Relaxed structures: amorphous SiO2/HfO2 with an oxide layer of 75% Cs and 25% Rb

Each slab has the added oxide between SiO2 below and HfO2 above. Learned potentials melted, quenched and relaxed it. DFT then relaxed only its middle, for up to 12 steps.

A slab (Cs6Hf24O100Rb2Si24), relaxed in r2SCAN:
156
Lattice="10.5 0 0 0 10.5 0 0 0 30" pbc="T T F"
O 10.183 8.895 5.04
O 0.717 1.18 5.263
O 9.416 6.224 5.311
O 10.373 3.712 5.389
O 7.665 4.291 5.661
Si 0.645 10.102 5.735
O 4.187 0.811 5.758
O 5.076 3.48 5.803
Si 9.2 7.764 5.806
O 2.51 2.918 5.94
O 7.568 8.087 5.86
O 2.205 9.547 5.891
Si 9.216 4.729 5.965
Si 0.905 2.618 6.066
O 4.89 8.663 6.213
Si 3.995 2.358 6.332
Si 6.223 4.49 6.409
O 5.842 6.102 6.37
Si 3.746 9.859 6.432
Si 6.169 7.696 6.669
O 10.27 10.38 7.069
O 9.73 7.758 7.341
O 9.373 4.705 7.595
O 0.59 2.769 7.686
O 6.368 3.982 7.937
O 4.166 2.169 7.952
Si 9.988 9.17 8.082
O 3.679 10.112 8.052
O 6.127 0.39 8.234
O 6.428 7.874 8.292
Si 10.389 3.931 8.608
Si 4.596 0.791 8.714
O 0.977 9.071 8.703
O 8.571 9.499 8.759
Si 7.5 0.167 9.039
O 8.287 1.573 9.021
O 0.946 4.972 9.208
Si 6.121 4.318 9.523
O 5.977 5.89 9.803
Si 6.174 7.486 9.839
O 9.881 3.266 10.008
O 2.112 6.983 10.052
Si 1.409 8.444 10.141
O 4.775 3.718 10.203
O 4.462 0.964 10.285
Si 8.5 2.525 10.307
O 7.332 3.63 10.374
O 4.93 8.342 10.441
O 6.956 10.398 10.523
Si 1.48 5.588 10.605
O 7.452 7.793 10.776
O 2.536 9.305 10.908
O 0.063 8.432 11.049
O 2.516 4.553 11.283
Si 4 4.005 11.604
Si 3.888 8.774 11.63
O 8.591 1.565 11.668
O 0.406 5.963 11.77
Si 4.625 1.131 11.88
Si 7.383 0.457 11.953
O 3.79 2.482 12.287
Si 0.011 7.469 12.426
Si 7.582 7.984 12.387
O 6.137 1.356 12.457
O 4.785 5.061 12.536
O 4.243 10.161 12.476
O 3.791 7.517 12.623
O 8.936 7.288 12.85
O 7.724 9.618 12.797
O 6.323 7.278 13.077
Cs 0.614 0.572 13.435
Si 4.882 6.518 13.391
O 0.879 8.057 13.594
Cs 1.815 5.56 14.919
O 4.62 6.305 14.903
Cs 6.964 9.32 16.571
Cs 6.53 4.555 16.692
Cs 10.384 8.064 16.95
Rb 3.606 8.502 17.129
Rb 3.491 2.782 17.206
Cs 9.996 3.191 17.187
O 8.97 0.44 17.503
O 5.046 0.503 17.543
O 1.796 5.67 17.555
O 8.735 5.77 17.57
O 0.33 9.645 19.345
O 7.034 9.818 19.324
Hf 8.778 0.493 19.416
O 7.094 1.852 19.406
O 3.786 4.555 19.414
O 6.847 4.611 19.416
O 3.715 7.107 19.446
O 3.375 9.788 19.432
Hf 5.301 0.523 19.49
O 0.14 1.772 19.492
O 3.393 1.81 19.512
Hf 2.022 5.871 19.473
Hf 8.602 5.946 19.497
O 0.067 6.814 19.547
O 6.895 7.149 19.456
Hf 1.792 0.424 20.005
Hf 5.309 5.782 20.06
O 9.053 4.231 20.504
O 1.585 4.235 20.606
Hf 7.062 3.134 20.925
Hf 3.58 3.17 20.973
Hf 0.079 8.335 20.962
Hf 3.565 8.472 21.025
Hf 7.077 8.545 20.97
O 8.885 9.558 20.997
Hf 0.032 3.014 21.07
O 5.292 9.604 21.104
O 5.295 1.867 21.313
O 5.32 4.35 21.443
O 1.904 7.051 21.379
O 8.746 7.072 21.416
O 1.829 1.843 21.539
O 8.767 1.858 21.461
O 5.296 7.118 21.541
O 1.789 9.588 21.462
O 0.066 2.992 23.13
O 3.56 2.99 23.128
O 7.059 2.987 23.128
O 0.07 8.242 23.127
O 3.558 8.239 23.126
O 7.063 8.236 23.124
O 0.062 0.462 23.326
O 3.561 0.462 23.328
O 7.06 0.459 23.322
O 0.06 5.712 23.321
O 3.556 5.712 23.325
O 7.059 5.709 23.321
Hf 1.811 1.577 23.614
Hf 5.309 1.576 23.613
Hf 8.809 1.574 23.613
Hf 1.809 6.829 23.61
Hf 5.307 6.824 23.607
Hf 8.808 6.824 23.609
Hf 0.059 4.241 24.713
Hf 3.556 4.239 24.713
Hf 7.056 4.238 24.713
Hf 0.063 9.49 24.715
Hf 3.56 9.488 24.713
Hf 7.06 9.486 24.711
O 1.812 0.138 25.143
O 5.312 0.132 25.138
O 8.808 0.134 25.139
O 1.81 2.947 25.086
O 5.308 2.942 25.086
O 8.805 2.943 25.084
O 1.806 5.39 25.14
O 5.308 5.384 25.134
O 8.808 5.385 25.136
O 1.81 8.195 25.087
O 5.311 8.191 25.08
O 8.81 8.193 25.08

A slab (Cs6Hf24O100Rb2Si24), relaxed in r2SCAN:
156
Lattice="10.5 0 0 0 10.5 0 0 0 30" pbc="T T F"
O 1.71 0.561 5.076
O 2.025 3.406 5.204
O 8.828 3.955 5.515
O 2.77 6.049 5.466
O 9.518 6.581 5.456
O 10.242 9.147 5.55
O 4.935 7.755 5.579
O 2.35 8.626 5.584
Si 1.447 2 5.797
O 10.325 1.927 5.92
Si 1.227 9.735 5.919
O 7.623 1.511 6.024
Si 3.375 7.465 6.034
O 7.717 8.217 6.13
Si 2.111 4.739 6.18
Si 9.323 7.994 6.238
Si 8.882 2.516 6.292
Si 9.522 5.212 6.298
Si 6.15 8.318 6.55
O 5.924 9.937 6.643
O 0.576 4.932 6.678
Si 6.875 0.625 7.191
O 2.175 1.933 7.254
O 3.033 4.495 7.475
O 1.116 10.161 7.509
O 8.635 5.38 7.666
O 3.365 7.484 7.66
O 9.944 7.774 7.744
O 8.842 2.826 7.889
O 5.944 7.46 7.93
O 8.086 10.448 8.036
O 5.98 1.523 8.183
Si 1.67 0.915 8.407
Si 8.258 4.146 8.641
Si 4.543 7.228 8.749
O 6.67 3.954 8.864
Si 3.446 4.38 9.02
Si 9.929 7.956 9.343
O 2.799 0.282 9.377
O 0.79 1.86 9.418
Si 5.874 2.624 9.361
O 4.337 3.091 9.395
O 4.267 5.742 9.393
Si 7.929 10.125 9.596
O 8.616 8.723 9.797
O 2.143 4.154 9.973
O 4.415 8.252 9.978
O 0.643 8.825 10.001
O 6.427 9.853 10.038
O 8.911 4.177 10.103
O 8.583 0.917 10.328
O 9.801 6.631 10.275
Si 1.446 2.803 10.59
O 6.378 2.139 10.833
Si 2.982 0.382 10.993
Si 5.325 9.184 11.041
O 4.485 0.073 11.375
O 2.491 1.876 11.419
Si 7.71 1.495 11.573
O 0.363 3.345 11.646
Si 9.356 3.923 11.62
Si 0.723 9.053 11.631
O 2.149 9.755 11.845
Si 9.629 6.852 11.903
O 8.412 2.788 12.301
Rb 3.603 6.613 12.281
O 0.608 7.532 12.297
O 5.609 8.351 12.322
O 10.071 9.959 12.293
O 8.53 7.913 12.422
O 9.368 5.333 12.455
O 7.588 0.214 12.565
Si 8.663 9.482 13.085
Cs 4.718 0.249 14.607
O 8.71 9.431 14.629
Cs 1.579 4.669 14.812
O 3.056 2.411 15.421
Cs 6.584 7.383 15.916
Cs 0.22 1.03 15.956
O 1.982 6.605 16.928
O 4.581 8.843 16.945
Cs 7.193 2.91 17.05
Cs 9.755 8.064 17.13
O 4.835 1.186 17.265
Hf 3.366 2.587 17.308
O 1.5 3.674 17.365
O 1.653 9.598 17.588
Hf 2.964 8.151 17.754
O 7.252 9.745 17.805
O 4.417 4.222 17.863
Hf 5.41 10.157 18.452
Hf 1.706 5.216 18.571
O 10.016 0.453 18.946
O 2.736 1.468 18.976
O 6.415 6.636 19.029
O 10.485 6.031 19.141
O 6.621 1.265 19.186
O 3.276 6.517 19.181
Hf 5.209 5.083 19.531
O 3.616 9.145 19.503
Hf 1.373 10.496 19.484
Hf 8.16 10.402 19.628
O 6.871 3.956 19.672
O 2.125 3.962 20.067
O 8.786 8.529 20.141
O 6.324 9.373 20.247
O 1.205 8.66 20.351
Rb 9.82 3.444 20.539
Hf 6.87 7.546 20.717
Hf 3.078 2.405 20.849
Hf 6.393 2.362 20.848
Hf 10.196 7.197 20.772
O 4.705 3.695 20.912
Hf 3.059 7.646 20.875
O 8.15 1.158 21.242
O 4.935 6.599 21.226
O 1.549 1.034 21.253
O 4.781 1.181 21.268
O 8.441 6.288 21.333
O 1.521 6.392 21.358
O 10.135 2.345 22.948
O 3.15 7.589 22.949
O 10.14 7.591 22.944
O 3.141 2.341 22.953
O 6.641 2.348 22.959
O 6.656 7.596 22.953
O 3.146 5.062 23.149
O 10.145 5.063 23.145
O 3.148 10.314 23.141
O 6.646 10.318 23.148
O 10.143 10.317 23.138
O 6.645 5.069 23.156
Hf 1.394 0.929 23.427
Hf 4.896 0.932 23.439
Hf 8.394 0.936 23.433
Hf 1.395 6.176 23.431
Hf 4.896 6.18 23.438
Hf 8.399 6.184 23.435
Hf 3.142 3.591 24.541
Hf 6.643 3.598 24.545
Hf 10.142 3.592 24.537
Hf 3.148 8.843 24.531
Hf 6.651 8.846 24.537
Hf 10.146 8.845 24.527
O 1.387 2.295 24.902
O 4.889 2.298 24.915
O 8.394 2.303 24.911
O 1.396 7.548 24.897
O 4.901 7.549 24.908
O 8.406 7.552 24.91
O 1.393 4.739 24.965
O 4.89 4.742 24.969
O 8.396 4.746 24.966
O 1.397 9.989 24.952
O 4.896 9.989 24.961
O 8.399 9.996 24.959

A slab (Cs6Hf24O100Rb2Si24), relaxed in r2SCAN:
156
Lattice="10.5 0 0 0 10.5 0 0 0 30" pbc="T T F"
O 8.546 9.016 5.067
O 9.991 1.163 5.264
O 8.214 6.169 5.297
O 1.482 3.083 5.692
O 9.409 3.753 5.709
Si 7.879 7.685 5.83
Si 9.007 10.452 5.818
O 6.736 4.058 5.893
O 7.59 0.715 6.035
O 2.165 5.665 5.976
O 6.249 7.796 5.986
Si 10.462 2.546 6.053
Si 8.198 4.75 6.139
O 4.088 3.887 6.313
O 3.49 7.952 6.279
Si 2.477 4.132 6.46
O 5.176 10.099 6.502
Si 4.969 8.501 6.724
Si 5.566 3.624 6.941
Si 2.273 7.023 6.874
O 0.841 7.789 6.923
Si 6.334 0.602 7.054
O 9.816 9.944 7.144
O 5.664 2.043 7.254
O 8.616 7.689 7.268
O 10.492 2.224 7.636
Si 10.016 8.405 7.644
O 8.33 4.993 7.756
O 2.137 4.033 8.045
O 5.89 4.426 8.34
O 4.992 8.235 8.312
O 6.987 0.029 8.419
O 2.608 6.528 8.399
Si 7.31 4.896 9.02
Si 0.068 1.877 9.173
Si 2.152 5.168 9.241
O 10.428 8.551 9.208
O 6.86 6.491 9.394
O 9.574 0.638 9.45
Cs 4.34 1.699 9.74
Si 5.678 7.609 9.676
O 1.499 1.301 9.775
O 10.123 3.15 9.989
O 0.808 5.205 10.123
Si 7.156 10.152 10.07
Si 9.911 9.739 10.189
O 7.679 4.098 10.312
O 3.268 4.558 10.288
O 6.035 9.047 10.379
O 8.436 9.284 10.596
O 4.635 6.996 10.721
O 7.065 0.97 11.012
Si 0.338 3.872 11.311
Si 1.343 0.941 11.405
O 0.431 10.058 11.415
Si 7.916 4.343 11.896
Si 3.085 4.413 11.911
O 0.665 2.257 12.021
O 2.768 0.598 12.063
O 9.509 4.318 12.185
O 1.531 4.509 12.329
Si 4.269 7.114 12.323
O 3.663 2.981 12.368
O 7.493 5.821 12.377
Si 6.875 1.471 12.607
O 7.069 3.146 12.578
O 3.929 5.525 12.675
O 3.094 8.06 12.696
O 5.289 1.118 12.809
Si 3.726 1.485 13.081
Cs 0.424 7.231 13.101
O 5.612 7.338 13.253
Si 7 6.634 13.724
O 7.758 0.961 13.796
O 7.884 7.728 14.517
O 3.357 1.394 14.601
Cs 4.734 4.038 14.918
O 6.961 5.524 14.918
Cs 9.052 3.522 15.166
Cs 3.639 8.82 15.387
Rb 9.127 9.884 15.526
O 2.246 6.014 16.145
Rb 5.867 1.034 16.397
Hf 7.313 6.923 16.498
O 9.332 6.196 16.616
Cs 1.712 2.147 16.795
O 5.338 6.405 16.844
O 0.877 8.524 16.845
O 6.705 8.841 16.843
Hf 0.632 6.556 17.315
Hf 3.649 5.737 17.555
O 4.2 3.761 17.754
O 1.448 4.758 18.277
O 2.78 0.073 18.38
O 2.73 7.369 18.48
O 7.628 0.338 18.615
O 7.059 3.842 18.647
O 7.726 7.285 18.598
Hf 1.34 9.159 18.699
Hf 6.752 9.057 18.841
O 0.08 7.515 19.14
O 10.454 10.425 19.183
Hf 5.265 3.715 19.367
O 4.601 5.678 19.56
O 4.908 1.783 19.714
O 9.97 2.619 19.732
O 4.996 8.852 19.771
Hf 8.886 0.65 20.099
Hf 8.418 3.863 20.15
Hf 1.125 4.09 20.073
Hf 3.422 0.631 20.156
O 9.963 5.238 20.18
Hf 8.938 7.088 20.209
Hf 3.679 7.34 20.249
O 2.213 2.205 20.581
O 2.375 9.107 20.624
O 8.026 9.093 20.559
O 7.534 5.657 20.745
O 7.571 2.142 20.763
O 2.213 5.665 20.751
O 3.58 0.385 22.316
O 8.832 0.387 22.325
O 3.578 3.889 22.318
O 8.829 3.89 22.325
O 3.58 7.387 22.316
O 8.831 7.386 22.324
O 1.052 0.392 22.516
O 6.304 0.394 22.516
O 1.05 3.891 22.513
O 6.303 3.893 22.516
O 1.053 7.391 22.515
O 6.305 7.393 22.518
Hf 2.166 2.143 22.801
Hf 7.418 2.143 22.808
Hf 2.167 5.641 22.801
Hf 7.419 5.642 22.81
Hf 2.168 9.141 22.801
Hf 7.42 9.143 22.809
Hf 4.831 0.391 23.901
Hf 10.084 0.391 23.908
Hf 4.831 3.891 23.902
Hf 10.084 3.891 23.907
Hf 4.831 7.391 23.903
Hf 10.084 7.391 23.907
O 0.729 2.142 24.329
O 3.536 2.14 24.271
O 5.977 2.142 24.329
O 8.788 2.143 24.281
O 0.731 5.64 24.328
O 3.538 5.643 24.273
O 5.978 5.641 24.33
O 8.789 5.643 24.283
O 0.73 9.142 24.328
O 3.538 9.139 24.274
O 5.978 9.144 24.329
O 8.79 9.139 24.282

A slab (Cs6Hf24O100Rb2Si24), relaxed in r2SCAN:
156
Lattice="10.5 0 0 0 10.5 0 0 0 30" pbc="T T F"
O 1.194 2.421 5.039
O 9.444 0.815 5.399
O 1.853 4.984 5.422
O 3.773 2.955 5.464
O 1.628 7.661 5.517
O 3.962 6.274 5.743
O 5.391 8.342 5.673
O 7.312 9.922 5.698
O 5.031 0.62 5.813
Si 2.246 3.444 5.757
O 1.341 10.381 5.818
Si 0.433 1.247 5.861
O 9.752 8.802 5.988
Si 2.404 6.354 6.112
O 6.418 5.698 6.244
Si 0.856 8.887 6.255
Si 5.823 9.786 6.287
Si 8.786 10.09 6.25
Si 4.861 2.137 6.371
O 6.269 3.005 6.383
Si 5.295 6.881 6.387
Si 6.443 4.4 7.236
O 0.125 1.775 7.364
O 2.088 3.343 7.356
O 2.34 6.485 7.741
O 4.353 1.982 7.923
O 1.108 8.76 7.853
O 5.719 9.681 7.915
O 8.699 10.322 7.866
O 5.27 7.155 7.989
O 5.158 4.375 8.232
Si 0.986 2.712 8.344
O 7.704 4.504 8.267
Si 1.553 7.498 8.755
Si 5.941 8.342 8.844
Si 4.566 3.103 9.039
O 0.121 3.906 8.992
O 7.554 8.332 9.099
Si 8.342 9.756 9.333
O 0.363 6.605 9.385
O 1.496 1.75 9.533
O 3.249 3.712 9.722
Si 7.817 4.437 9.893
O 2.52 8.064 9.885
Si 0.145 5.149 10.026
O 7.328 0.334 10.07
O 5.473 2.361 10.174
O 9.666 9.562 10.197
O 8.007 2.878 10.296
O 5.295 8.412 10.324
O 6.447 5.023 10.577
O 9.101 5.19 10.564
Si 6.902 1.748 10.657
O 2.717 0.001 11.069
Si 1.683 1.261 11.061
O 1.34 4.867 11.133
Si 2.718 3.981 11.211
Si 2.419 8.895 11.267
O 0.31 0.797 11.747
Si 10.141 9.757 11.781
O 2.361 2.538 11.886
O 3.971 4.738 11.938
Si 5.54 5.236 11.91
O 0.955 8.742 11.904
Si 5.185 8.324 11.981
O 3.532 8.278 12.246
O 6.85 1.789 12.309
O 5.622 6.751 12.371
O 9.047 9.451 12.817
O 5.824 9.375 12.914
O 6.285 4.305 13.051
Si 7.059 2.947 13.374
Cs 8.689 6.859 13.981
Rb 3.42 0.071 14.213
O 7.78 2.806 14.711
Cs 2.747 6.355 14.785
O 0.931 0.266 15.121
Cs 8.101 10.285 15.245
Cs 0.853 3.049 15.709
O 0.071 5.744 15.88
Cs 5.29 2.398 16.583
O 1.382 8.336 16.697
O 3.382 4.421 16.878
Hf 1.048 10.311 16.939
O 8.902 7.881 17.079
O 2.9 0.745 17.216
Hf 0.183 6.922 17.348
O 9.746 0.623 17.619
Cs 8.376 4.357 17.823
Rb 3.716 7.88 18.185
Hf 2.979 4.379 18.739
O 1.525 5.883 18.675
O 6.722 6.492 18.781
O 7.153 2.128 18.867
O 1.636 2.686 18.938
Hf 8.124 7.873 18.937
O 6.985 9.632 18.852
O 1.75 9.912 19.022
Hf 8.491 0.6 19.185
Hf 2.978 1.099 19.227
O 4.294 2.808 19.307
O 9.714 6.685 19.271
O 4.243 5.543 19.63
O 9.406 9.289 19.802
O 4.671 0.497 20.133
Hf 5.977 2.454 20.441
O 9.9 1.166 20.476
O 9.892 4.32 20.463
Hf 0.622 5.98 20.544
Hf 5.801 6.218 20.536
O 4.717 7.994 20.608
Hf 0.634 9.734 20.629
Hf 0.549 2.793 20.667
Hf 5.901 9.511 20.653
O 6.664 4.296 20.944
O 1.938 4.401 21.046
O 1.399 7.874 21.025
O 7.282 7.859 21.036
O 7.154 0.812 21.087
O 1.934 0.95 21.075
O 0.683 2.623 22.718
O 5.933 2.622 22.719
O 0.682 6.125 22.716
O 5.932 6.125 22.718
O 0.682 9.625 22.716
O 5.932 9.622 22.716
O 3.211 2.616 22.914
O 8.461 2.617 22.914
O 3.211 6.115 22.913
O 8.461 6.115 22.916
O 3.211 9.616 22.913
O 8.46 9.616 22.913
Hf 2.097 0.866 23.202
Hf 7.347 0.866 23.201
Hf 2.098 4.366 23.201
Hf 7.348 4.367 23.203
Hf 2.098 7.866 23.2
Hf 7.348 7.866 23.202
Hf 4.684 2.615 24.303
Hf 9.934 2.617 24.303
Hf 4.683 6.115 24.303
Hf 9.934 6.116 24.302
Hf 4.684 9.614 24.301
Hf 9.934 9.616 24.302
O 0.729 0.871 24.675
O 3.539 0.865 24.728
O 5.979 0.868 24.674
O 8.789 0.866 24.726
O 0.729 4.371 24.672
O 3.538 4.365 24.728
O 5.979 4.37 24.674
O 8.789 4.366 24.73
O 0.729 7.871 24.672
O 3.538 7.865 24.726
O 5.979 7.871 24.675
O 8.789 7.866 24.727

A slab (Cs6Hf24O100Rb2Si24), relaxed in r2SCAN:
156
Lattice="10.5 0 0 0 10.5 0 0 0 30" pbc="T T F"
O 4.05 3.231 5.098
O 6.595 4.036 5.171
O 1.349 4.02 5.351
O 7.47 6.649 5.361
O 6.12 1.372 5.508
O 5.039 7.69 5.516
O 3.249 5.728 5.581
Si 5.555 2.891 5.683
O 6.96 9.418 5.718
Si 2.902 4.169 5.831
O 9.084 4.483 5.769
Si 7.578 5.099 5.935
Si 6.583 7.89 5.998
O 8.576 0.774 6.189
Si 0.034 3.964 6.335
Si 3.808 7.034 6.345
Si 7.029 0.372 6.444
O 2.605 8.134 6.455
O 0.008 2.388 6.723
O 0.534 10.145 6.687
Si 9.966 0.881 7
O 5.448 2.96 7.289
Si 1.488 8.949 7.341
O 2.979 3.756 7.422
O 0.316 5.029 7.527
O 6.995 5.216 7.47
O 6.71 7.757 7.622
O 4.504 6.445 7.719
O 0.514 7.755 7.897
O 6.599 0.377 8.068
Si 4.164 3.02 8.246
Si 6.077 6.374 8.189
O 2.411 9.719 8.426
O 9.461 0.794 8.529
Si 0.559 6.25 8.538
O 3.743 1.508 8.655
O 1.949 5.89 9.278
Si 2.678 0.506 9.386
O 9.814 6.289 9.532
O 5.133 9.352 9.521
O 4.762 3.583 9.639
Si 6.407 10.367 9.577
O 1.283 1.282 9.756
O 5.991 6.316 9.81
Si 10.165 1.044 10.011
O 7.349 3.553 10.286
O 7.609 9.579 10.293
O 6.041 1.238 10.404
O 2.813 8.027 10.402
Si 5.899 2.845 10.56
Si 2.392 6.506 10.707
Si 4.085 8.972 10.696
O 9.599 2.365 10.841
O 3.315 10.44 10.81
O 10.005 10.221 10.916
Si 9.933 6.404 11.13
O 3.724 5.784 11.287
Si 5.259 6.417 11.273
Si 8.582 3.559 11.364
Si 8.706 9.357 11.522
O 9.377 4.958 11.6
O 1.025 6.454 11.607
O 9.161 7.736 11.58
O 5.014 8.014 11.686
O 5.404 3.139 12.08
O 6.179 5.634 12.343
O 7.825 3.432 12.806
Cs 2.675 1.958 12.938
O 8.251 9.797 12.942
Si 6.304 4.123 13.087
O 2.901 10.027 14.137
Cs 6.458 0.948 14.572
O 5.883 4.11 14.573
Rb 6.569 7.81 14.665
Cs 0.205 7.411 14.755
Cs 10.202 0.522 15.174
Si 3.215 9.606 15.636
O 4.835 9.557 16.024
O 2.439 8.314 16.281
O 8.029 9.384 16.251
O 10.212 5.521 16.578
O 2.765 0.22 16.794
Cs 2.836 3.375 16.785
Rb 7.491 4.031 16.98
O 10.474 9.543 17.527
O 5.591 1.909 17.629
Hf 4.839 0.015 17.86
Hf 1.819 9.188 18.117
Hf 8.575 9.216 18.057
Hf 10.443 5.66 18.453
O 6.635 9.912 18.796
O 1.337 4.303 18.874
O 8.764 7.368 18.887
O 3.592 1.248 19.017
O 9.118 4.311 18.999
O 1.432 7.365 18.957
O 3.755 9.262 19.053
Hf 5.136 2.562 19.518
O 8.972 0.101 19.666
O 3.786 3.911 19.771
O 1.371 10.447 19.832
O 6.856 3.378 19.88
Cs 5.111 6.527 20.494
Hf 1.963 3.708 20.626
Hf 3.321 0.135 20.737
Hf 7.14 0.096 20.697
O 10.387 5.96 20.717
O 5.321 0.899 20.773
O 0.03 2.504 20.79
Hf 8.633 3.663 20.77
Hf 10.372 0.496 21.017
Hf 8.852 7.223 20.957
Hf 1.422 7.305 20.98
O 10.367 8.618 21.208
O 7.874 5.476 21.45
O 7.53 8.8 21.428
O 8.063 1.717 21.481
O 2.523 1.85 21.465
O 2.353 5.504 21.459
O 2.688 8.818 21.497
O 3.941 0.146 23.108
O 9.19 0.146 23.102
O 3.939 3.642 23.109
O 9.188 3.643 23.104
O 3.936 7.14 23.103
O 9.186 7.141 23.097
O 1.411 0.145 23.302
O 6.658 0.141 23.299
O 1.408 3.643 23.303
O 6.657 3.64 23.302
O 1.405 7.143 23.292
O 6.656 7.142 23.291
Hf 2.525 1.895 23.593
Hf 7.774 1.892 23.586
Hf 2.522 5.394 23.587
Hf 7.772 5.392 23.581
Hf 2.522 8.892 23.584
Hf 7.772 8.891 23.579
Hf 5.187 0.139 24.693
Hf 10.436 0.141 24.69
Hf 5.186 3.641 24.694
Hf 10.433 3.643 24.692
Hf 5.185 7.14 24.687
Hf 10.433 7.142 24.684
O 1.079 1.893 25.117
O 3.888 1.895 25.073
O 6.331 1.889 25.113
O 9.137 1.895 25.064
O 1.078 5.395 25.111
O 3.886 5.395 25.064
O 6.33 5.393 25.108
O 9.135 5.397 25.06
O 1.08 8.889 25.109
O 3.888 8.89 25.059
O 6.332 8.888 25.109
O 9.137 8.893 25.054

A slab (Cs6Hf24O100Rb2Si24), relaxed in r2SCAN:
156
Lattice="10.5 0 0 0 10.5 0 0 0 30" pbc="T T F"
O 5.556 5.339 5.182
O 2.915 6.08 5.209
O 3.831 10.454 5.222
O 4.749 7.971 5.303
O 6.627 9.704 5.325
O 1.243 9.675 5.456
O 7.293 3.114 5.734
Si 4.431 6.442 5.688
O 9.223 9.119 5.724
O 1.045 4.351 5.843
O 0.517 7.113 5.841
Si 5.069 9.499 5.761
Si 2.395 0.167 6.02
O 1.891 1.73 6.074
O 9.864 2.401 6.146
Si 1.555 5.878 6.098
Si 6.113 4.17 6.181
Si 0.204 8.68 6.233
Si 7.862 9.688 6.402
Si 0.844 2.901 6.579
Si 8.362 2.306 6.712
O 4.822 3.277 6.653
O 8.015 0.734 6.891
O 4.457 6.346 7.302
O 5.171 9.845 7.36
O 6.718 4.893 7.519
O 2.683 10.059 7.506
O 7.599 8.615 7.617
O 1.917 5.953 7.68
O 0.293 8.938 7.84
Si 4.509 2.993 8.232
O 8.348 3.036 8.182
O 0.941 3.118 8.193
Si 4.021 10.445 8.342
O 3.85 1.557 8.431
Si 3.371 5.82 8.364
Si 7.117 3.914 8.763
O 3.652 4.265 8.782
Si 7.508 7.791 8.975
O 0.63 0.634 9.1
O 5.901 2.911 9.082
O 8.843 6.786 9.103
O 6.207 6.897 9.215
Si 0.483 9.536 9.342
Si 0.752 2.193 9.514
O 3.661 6.691 9.702
O 4.095 10.059 9.916
O 1.83 8.945 10.029
O 7.755 4.672 10.062
O 7.489 8.898 10.176
O 9.92 2.459 10.403
O 2.051 2.59 10.414
Si 8.88 5.809 10.434
Si 5.176 6.454 10.412
O 9.933 9.19 10.546
O 5.24 5.02 11.022
Si 2.863 9.754 10.968
O 10.092 4.924 11.104
Si 8.599 8.642 11.325
O 8.652 6.987 11.585
O 5.472 7.551 11.572
O 2.078 0.465 11.739
Cs 6.247 1.634 11.777
Si 9.898 3.36 11.771
Si 2.171 2.107 11.99
Cs 2.468 5.426 12.093
O 3.407 8.905 12.203
O 0.765 2.814 12.585
O 8.671 3.259 12.743
O 8.314 9.406 12.711
O 3.402 2.518 12.868
Si 4.739 8.179 12.87
Rb 6.79 5.327 13.181
O 5.71 9.388 13.392
O 4.177 7.152 13.92
Si 7.242 9.157 14.071
Cs 1.416 8.563 14.314
O 7.406 7.64 14.487
Rb 9.627 1.398 14.776
O 7.461 10.345 15.107
Cs 4.324 0.786 15.396
Cs 3.997 5.081 15.647
Cs 9.359 6.577 16.024
O 1.729 10.345 16.402
O 1.819 6.753 16.51
Hf 1.531 10.48 18.232
O 5.616 1.54 18.311
O 8.074 1.521 18.345
O 2.846 1.716 18.259
O 2.849 4.832 18.334
O 8.068 5.046 18.334
Hf 1.587 6.58 18.34
O 8.161 8.476 18.299
O 0.288 1.658 18.356
O 0.303 4.904 18.369
O 5.609 5.03 18.369
O 0.589 8.516 18.424
O 5.64 8.504 18.434
Hf 6.997 10.241 18.691
Hf 6.957 3.267 18.785
Hf 6.953 6.791 18.808
Hf 1.671 3.26 18.852
O 3.224 10.068 19.446
O 3.244 6.963 19.547
Hf 4.236 1.484 19.749
Hf 4.231 5.031 19.826
Hf 9.5 1.487 19.909
Hf 9.509 5.047 19.922
Hf 9.674 8.52 19.853
Hf 4.369 8.54 19.979
O 8.424 3.276 20.134
O 8.413 6.795 20.148
O 8.401 10.225 20.084
O 3.215 3.244 20.209
O 5.663 3.268 20.294
O 0.366 6.723 20.305
O 0.352 10.32 20.294
O 5.658 10.32 20.305
O 0.38 3.268 20.384
O 5.638 6.733 20.357
O 2.083 1.519 21.96
O 7.333 1.519 21.958
O 2.084 5.019 21.962
O 7.334 5.021 21.959
O 2.087 8.514 21.964
O 7.335 8.517 21.96
O 4.807 1.527 22.154
O 10.056 1.518 22.152
O 4.805 5.029 22.155
O 10.057 5.022 22.156
O 4.807 8.524 22.155
O 10.058 8.518 22.155
Hf 0.672 3.27 22.442
Hf 5.921 3.278 22.442
Hf 0.676 6.77 22.447
Hf 5.924 6.776 22.444
Hf 0.672 10.269 22.442
Hf 5.922 10.275 22.441
Hf 3.336 1.525 23.544
Hf 8.584 1.518 23.542
Hf 3.336 5.026 23.547
Hf 8.587 5.019 23.545
Hf 3.339 8.523 23.549
Hf 8.588 8.518 23.545
O 2.04 3.275 23.918
O 7.29 3.273 23.916
O 2.045 6.77 23.923
O 7.295 6.771 23.918
O 2.041 10.275 23.917
O 7.289 10.273 23.916
O 4.483 3.277 23.968
O 9.731 3.267 23.965
O 4.488 6.777 23.974
O 9.736 6.771 23.973
O 4.482 10.277 23.966
O 9.732 10.269 23.966
